Relaxed surfaces of Sn2CON2 (Pccn)

Miller indices refer to the conventional cell with roughly a = 5.2 Å, b = 13.5 Å, c = 5.5 Å. A slab's termination, or an adsorbate's site, needn't be the most stable one. Unless it was free, the lattice is the bulk crystal's, which may come from another functional.

A (021) slab (12 C, 24 N, 12 O and 24 Sn atoms), relaxed in r2SCAN+rVV10:
72
Lattice="5.3066 0 0 0 17.3739 0 0 0 27.2485" pbc="T T F"
Sn 4.706 0.272 7.022
O 4.054 2.229 7.305
N 2.703 16.851 7.443
Sn 0.119 3.842 7.769
N 0.547 8.126 8.231
C 2.332 15.983 8.197
N 4.633 5.997 8.344
C 5.229 7.093 8.273
N 1.949 15.148 9.033
Sn 2.963 1.983 9.185
N 4.692 0.461 9.295
Sn 0.089 9.999 9.3
O 1.239 11.916 9.318
Sn 0.27 13.776 9.331
O 4.278 3.631 9.503
Sn 3.01 5.543 9.764
C 0.069 0.069 10.231
N 1.873 9.582 10.514
N 3.439 7.711 10.643
C 2.649 8.634 10.571
Sn 2.408 11.787 11.043
N 0.729 17.064 11.186
O 1.181 13.901 11.292
Sn 2.422 15.649 11.319
Sn 5.252 3.511 11.539
N 3.501 2.133 11.606
O 4.06 5.282 11.621
Sn 5.171 7.206 12.058
N 0.631 11.452 12.401
C 2.77 1.743 12.498
C 5.282 10.447 12.638
N 4.632 9.433 12.853
Sn 0.174 13.656 13.158
N 2.046 1.356 13.409
O 1.361 15.631 13.443
Sn 0.272 0.067 13.576
Sn 2.925 5.174 13.673
N 4.7 3.884 13.84
O 4.015 6.983 13.806
Sn 2.827 8.959 14.091
N 1.979 13.181 14.396
C 2.629 12.168 14.61
C 0.116 3.497 14.75
N 3.284 11.162 14.848
Sn 2.517 15.408 15.191
N 0.848 3.108 15.643
O 1.406 17.332 15.628
Sn 2.598 1.729 15.71
Sn 5.076 6.966 15.929
O 3.834 8.713 15.956
N 3.383 5.55 16.062
Sn 5.061 10.827 16.205
N 0.786 14.903 16.605
N 4.527 13.033 16.734
C 5.303 13.98 16.677
C 2.723 5.172 17.018
Sn 0.357 17.071 17.484
O 1.624 1.609 17.746
Sn 2.924 8.838 17.917
O 3.892 10.698 17.931
Sn 2.742 12.615 17.949
N 2.038 4.779 17.954
Sn 0.31 3.258 18.064
N 4.602 7.466 18.215
N 1.979 16.618 18.905
N 3.2 14.489 19.017
C 2.576 15.521 18.976
C 4.985 6.632 19.052
Sn 2.773 1.398 19.48
N 0.05 5.764 19.806
O 1.401 3.012 19.943
Sn 2.053 4.969 20.226

A (111) slab (12 C, 24 N, 12 O and 24 Sn atoms), relaxed in r2SCAN+rVV10 with the first 24 atoms held:
72
Lattice="7.6491 0 0 3.6815 13.9665 0 0 0 24.6993" pbc="T T F"
Sn 1.865 2.545 10.816
Sn 3.941 9.466 11.034
Sn 5.406 2.464 11.099
Sn 7.482 9.385 11.317
N 3.766 13.358 11.292
O 3.77 3.749 11.446
O 5.577 10.741 11.415
N 5.75 8.057 11.771
N 2.688 6.174 11.999
N 6.659 13.094 12.222
C 0 0 12.35
C 3.825 0 12.35
C 1.841 6.983 12.35
C 5.665 6.983 12.35
N 4.671 0.873 12.477
N 8.643 7.792 12.701
N 5.581 5.91 12.928
O 5.753 3.226 13.284
O 7.561 10.218 13.253
N 7.565 0.608 13.407
Sn 3.849 4.581 13.382
Sn 5.925 11.502 13.6
Sn 7.39 4.501 13.666
Sn 9.466 11.422 13.883
Sn 6.04 3.396 6.526
Sn 1.497 3.765 7.352
N 7.632 2.14 7.501
O 7.304 4.782 7.505
Sn 3.348 10.464 7.638
N 9.231 8.876 7.878
C 7.441 0.993 7.951
Sn 7.57 10.286 8.01
O 9.125 11.552 7.956
N 4.646 3.146 8.111
N 6.337 7.458 8.385
N 10.933 13.85 8.365
C 9.197 7.811 8.479
C 5.36 8.085 8.722
C 4.012 2.341 8.762
N 4.393 8.79 9.027
N 9.143 6.763 9.105
Sn 7.127 5.7 9.365
O 1.782 4.1 9.45
N 3.418 1.607 9.561
O 3.546 11.254 9.616
Sn 9.632 12.736 9.718
Sn 3.316 5.565 9.914
Sn 5.431 12.478 10.165
Sn 5.9 1.488 14.535
Sn 8.014 8.401 14.785
Sn 1.699 1.231 14.982
O 7.784 2.712 15.083
N 7.913 12.359 15.138
O 9.549 9.866 15.249
Sn 4.204 8.267 15.334
N 2.188 7.203 15.594
N 6.938 5.177 15.672
C 7.319 11.625 15.937
C 5.971 5.882 15.977
C 2.133 6.156 16.22
N 0.398 0.117 16.335
N 4.993 6.508 16.314
N 6.685 10.82 16.588
O 2.206 2.414 16.743
Sn 3.761 3.681 16.689
C 3.889 12.974 16.748
N 2.1 5.091 16.822
Sn 7.983 3.502 17.061
O 4.027 9.184 17.195
N 3.699 11.826 17.198
Sn 9.833 10.201 17.347
Sn 5.291 10.571 18.173

A (010) slab (4 C, 8 N, 4 O and 8 Sn atoms), relaxed in r2SCAN+rVV10 with the first 8 atoms held:
24
Lattice="5.3066 0 0 0 5.509 0 0 0 27.7134" pbc="T T F"
O 1.327 1.4 12.526
O 1.327 4.155 12.526
Sn 2.449 2.591 13.857
Sn 0.205 5.346 13.857
N 1.982 0.529 15.01
N 0.671 3.284 15.01
C 2.653 0 15.885
C 0 2.754 15.885
Sn 2.895 0.493 7.653
N 3.167 2.601 8.099
N 4.484 5.447 9.02
C 0.341 0.153 9.227
C 2.788 2.918 9.2
N 1.543 0.385 9.474
N 2.401 3.24 10.334
Sn 0.44 2.709 11.156
Sn 2.763 5.286 11.328
N 4.558 2.225 16.689
N 3.302 4.988 16.786
Sn 5.15 0.153 17.87
Sn 3.017 2.952 18.064
O 4.246 1.466 19.245
O 4.362 4.1 19.164
Sn 0.244 2.755 20.11

A (111) slab (20 C, 40 N, 20 O and 40 Sn atoms), relaxed in r2SCAN+rVV10 with the first 44 atoms held:
120
Lattice="7.6491 0 0 3.6815 13.9665 0 0 0 33.2688" pbc="T T F"
N 4.671 0.873 13.086
N 8.643 7.792 13.309
N 5.581 5.91 13.537
O 5.753 3.226 13.893
O 7.561 10.218 13.862
N 7.565 0.608 14.016
Sn 3.849 4.581 13.991
Sn 5.925 11.502 14.209
Sn 7.39 4.501 14.274
Sn 9.466 11.422 14.492
Sn 5.833 1.499 15.101
Sn 7.909 8.42 15.319
Sn 1.724 1.418 15.384
Sn 3.8 8.34 15.602
N 7.733 12.313 15.577
O 7.737 2.703 15.731
O 9.545 9.695 15.7
N 2.068 7.011 16.056
N 6.655 5.128 16.284
N 10.627 12.048 16.507
C 1.984 5.937 16.634
C 5.808 5.937 16.634
C 3.825 12.921 16.634
C 7.649 12.921 16.634
N 4.671 13.793 16.762
N 4.962 6.747 16.985
N 1.9 4.864 17.213
O 3.88 9.172 17.538
O 2.072 2.18 17.569
Sn 7.817 3.535 17.667
N 7.565 13.529 17.692
Sn 9.892 10.457 17.885
Sn 3.708 3.455 17.95
Sn 5.784 10.376 18.168
Sn 2.151 0.453 18.777
Sn 4.227 7.374 18.995
Sn 5.692 0.372 19.06
Sn 7.768 7.294 19.278
N 4.052 11.267 19.253
O 4.056 1.657 19.407
O 5.863 8.649 19.376
N 6.036 5.965 19.732
N 2.974 4.082 19.96
N 6.945 11.002 20.183
Sn 9.167 13.457 7.305
Sn 1.383 3.593 8.049
N 3.789 0.3 8.301
O 7.411 4.695 8.343
Sn 3.485 10.341 8.314
O 9.076 11.689 8.47
N 9.341 9.032 8.676
Sn 7.588 10.268 8.745
N 6.745 0.004 9.058
N 6.471 7.507 9.149
C 7.564 0.926 9.193
C 9.354 7.913 9.219
C 3.723 0.956 9.312
N 0.72 1.81 9.338
C 5.466 8.106 9.428
N 4.475 8.81 9.694
N 9.339 6.85 9.779
O 1.992 4.137 10.054
Sn 7.304 5.656 10.069
O 3.539 11.232 10.24
N 3.649 1.611 10.36
Sn 3.47 5.499 10.579
Sn 9.636 12.587 10.626
Sn 5.523 12.465 10.839
Sn 1.913 2.515 11.349
Sn 5.407 2.443 11.667
Sn 3.889 9.488 11.706
N 3.785 13.382 11.891
Sn 7.447 9.354 11.966
O 5.584 10.725 12.042
O 3.782 3.737 12.067
N 5.749 8.071 12.407
N 2.666 6.165 12.576
N 6.66 13.093 12.831
C 9.476 6.971 12.934
C 0.012 0.015 12.956
C 3.825 0.003 12.962
C 5.673 6.983 12.966
C 2.141 4.904 20.335
C 5.943 4.892 20.302
C 3.956 11.86 20.313
C 7.792 11.872 20.306
N 8.639 12.749 20.438
N 8.95 5.71 20.693
N 5.868 3.804 20.862
O 6.033 1.15 21.227
O 7.835 8.138 21.202
Sn 4.17 2.521 21.303
N 3.864 12.459 21.378
Sn 7.727 2.387 21.563
Sn 6.21 9.432 21.601
Sn 9.703 9.359 21.92
Sn 9.776 13.376 22.43
Sn 5.662 13.254 22.643
Sn 8.147 6.376 22.69
N 7.968 10.263 22.909
O 0.428 0.643 23.029
Sn 4.313 6.219 23.2
O 9.625 7.738 23.215
N 2.278 5.025 23.49
N 7.142 3.065 23.575
C 6.151 3.769 23.84
N 3.247 10.065 23.931
C 2.263 3.962 24.049
C 7.894 10.919 23.957
N 5.146 4.368 24.12
C 4.053 10.948 24.075
N 4.872 11.871 24.211
Sn 4.029 1.607 24.523
N 2.276 2.843 24.593
O 2.541 0.186 24.799
O 4.206 7.18 24.926
Sn 0.482 1.534 24.955
N 7.828 11.575 24.968
Sn 2.584 8.282 25.22
Sn 6.132 12.384 25.964
